Relaxed structures: CuGa3As2Te2

In CuGa3As2Te2, every Cu atom was replaced by Li or Ag. Each began in the structure of CuGa3As2Te2, and the atoms and the lattice relaxed within its symmetry.

CuGa3As2Te2 (P-4m2), relaxed in HSE06 (our DFT code):
{"group": "P-4m2", "cell": {"a": 4.126, "c": 11.836}, "sites": [["As", "2g", 0, 0.5, 0.3826], ["Cu", "1a", 0, 0, 0], ["Ga", "1d", 0, 0, 0.5], ["Ga", "2f", 0.5, 0.5, 0.2659], ["Te", "2g", 0, 0.5, 0.8717]]}

CuGa3As2Te2 (P-4m2), relaxed in LDA (VASP):
{"group": "P-4m2", "cell": {"a": 4.075, "c": 11.583}, "sites": [["As", "2g", 0, 0.5, 0.3817], ["Cu", "1a", 0, 0, 0], ["Ga", "1d", 0, 0, 0.5], ["Ga", "2f", 0.5, 0.5, 0.2643], ["Te", "2g", 0, 0.5, 0.8762]]}

CuGa3As2Te2 (P-4m2), relaxed in MS2 (GPAW):
{"group": "P-4m2", "cell": {"a": 4.114, "c": 11.706}, "sites": [["As", "2g", 0, 0.5, 0.381], ["Cu", "1a", 0, 0, 0], ["Ga", "1d", 0, 0, 0.5], ["Ga", "2f", 0.5, 0.5, 0.2628], ["Te", "2g", 0, 0.5, 0.877]]}

CuGa3As2Te2 (P-4m2), relaxed in SCAN+rVV10 (VASP):
{"group": "P-4m2", "cell": {"a": 4.102, "c": 11.693}, "sites": [["As", "2g", 0, 0.5, 0.3821], ["Cu", "1a", 0, 0, 0], ["Ga", "1d", 0, 0, 0.5], ["Ga", "2f", 0.5, 0.5, 0.2651], ["Te", "2g", 0, 0.5, 0.8758]]}

CuGa3As2Te2 (P-4m2), relaxed in HISS (our DFT code):
{"group": "P-4m2", "cell": {"a": 4.093, "c": 11.802}, "sites": [["As", "2g", 0, 0.5, 0.383], ["Cu", "1a", 0, 0, 0], ["Ga", "1d", 0, 0, 0.5], ["Ga", "2f", 0.5, 0.5, 0.2666], ["Te", "2g", 0, 0.5, 0.8703]]}

LiGa3As2Te2 (P-4m2), relaxed in PBEsol (our DFT code):
{"group": "P-4m2", "cell": {"a": 4.102, "c": 12.183}, "sites": [["As", "2g", 0, 0.5, 0.3867], ["Ga", "1d", 0, 0, 0.5], ["Ga", "2f", 0.5, 0.5, 0.2736], ["Li", "1a", 0, 0, 0], ["Te", "2g", 0, 0.5, 0.8588]]}

LiGa3As2Te2 (P-4m2), relaxed in r2SCAN (our DFT code):
{"group": "P-4m2", "cell": {"a": 4.116, "c": 12.272}, "sites": [["As", "2g", 0, 0.5, 0.3873], ["Ga", "1d", 0, 0, 0.5], ["Ga", "2f", 0.5, 0.5, 0.2749], ["Li", "1a", 0, 0, 0], ["Te", "2g", 0, 0.5, 0.8567]]}

LiGa3As2Te2 (P-4m2), relaxed in SCAN+rVV10 (VASP):
{"group": "P-4m2", "cell": {"a": 4.103, "c": 12.189}, "sites": [["As", "2g", 0, 0.5, 0.3867], ["Ga", "1d", 0, 0, 0.5], ["Ga", "2f", 0.5, 0.5, 0.2737], ["Li", "1a", 0, 0, 0], ["Te", "2g", 0, 0.5, 0.8586]]}

LiGa3As2Te2 (P-4m2), relaxed in HISS (our DFT code):
{"group": "P-4m2", "cell": {"a": 4.088, "c": 12.251}, "sites": [["As", "2g", 0, 0.5, 0.3873], ["Ga", "1d", 0, 0, 0.5], ["Ga", "2f", 0.5, 0.5, 0.275], ["Li", "1a", 0, 0, 0], ["Te", "2g", 0, 0.5, 0.8559]]}

AgGa3As2Te2 (P-4m2), relaxed in MS2 (GPAW):
{"group": "P-4m2", "cell": {"a": 4.137, "c": 12.271}, "sites": [["Ag", "1a", 0, 0, 0], ["As", "2g", 0, 0.5, 0.3871], ["Ga", "1d", 0, 0, 0.5], ["Ga", "2f", 0.5, 0.5, 0.2748], ["Te", "2g", 0, 0.5, 0.8565]]}

AgGa3As2Te2 (P-4m2), relaxed in HISS (our DFT code):
{"group": "P-4m2", "cell": {"a": 4.111, "c": 12.407}, "sites": [["Ag", "1a", 0, 0, 0], ["As", "2g", 0, 0.5, 0.3891], ["Ga", "1d", 0, 0, 0.5], ["Ga", "2f", 0.5, 0.5, 0.2787], ["Te", "2g", 0, 0.5, 0.85]]}
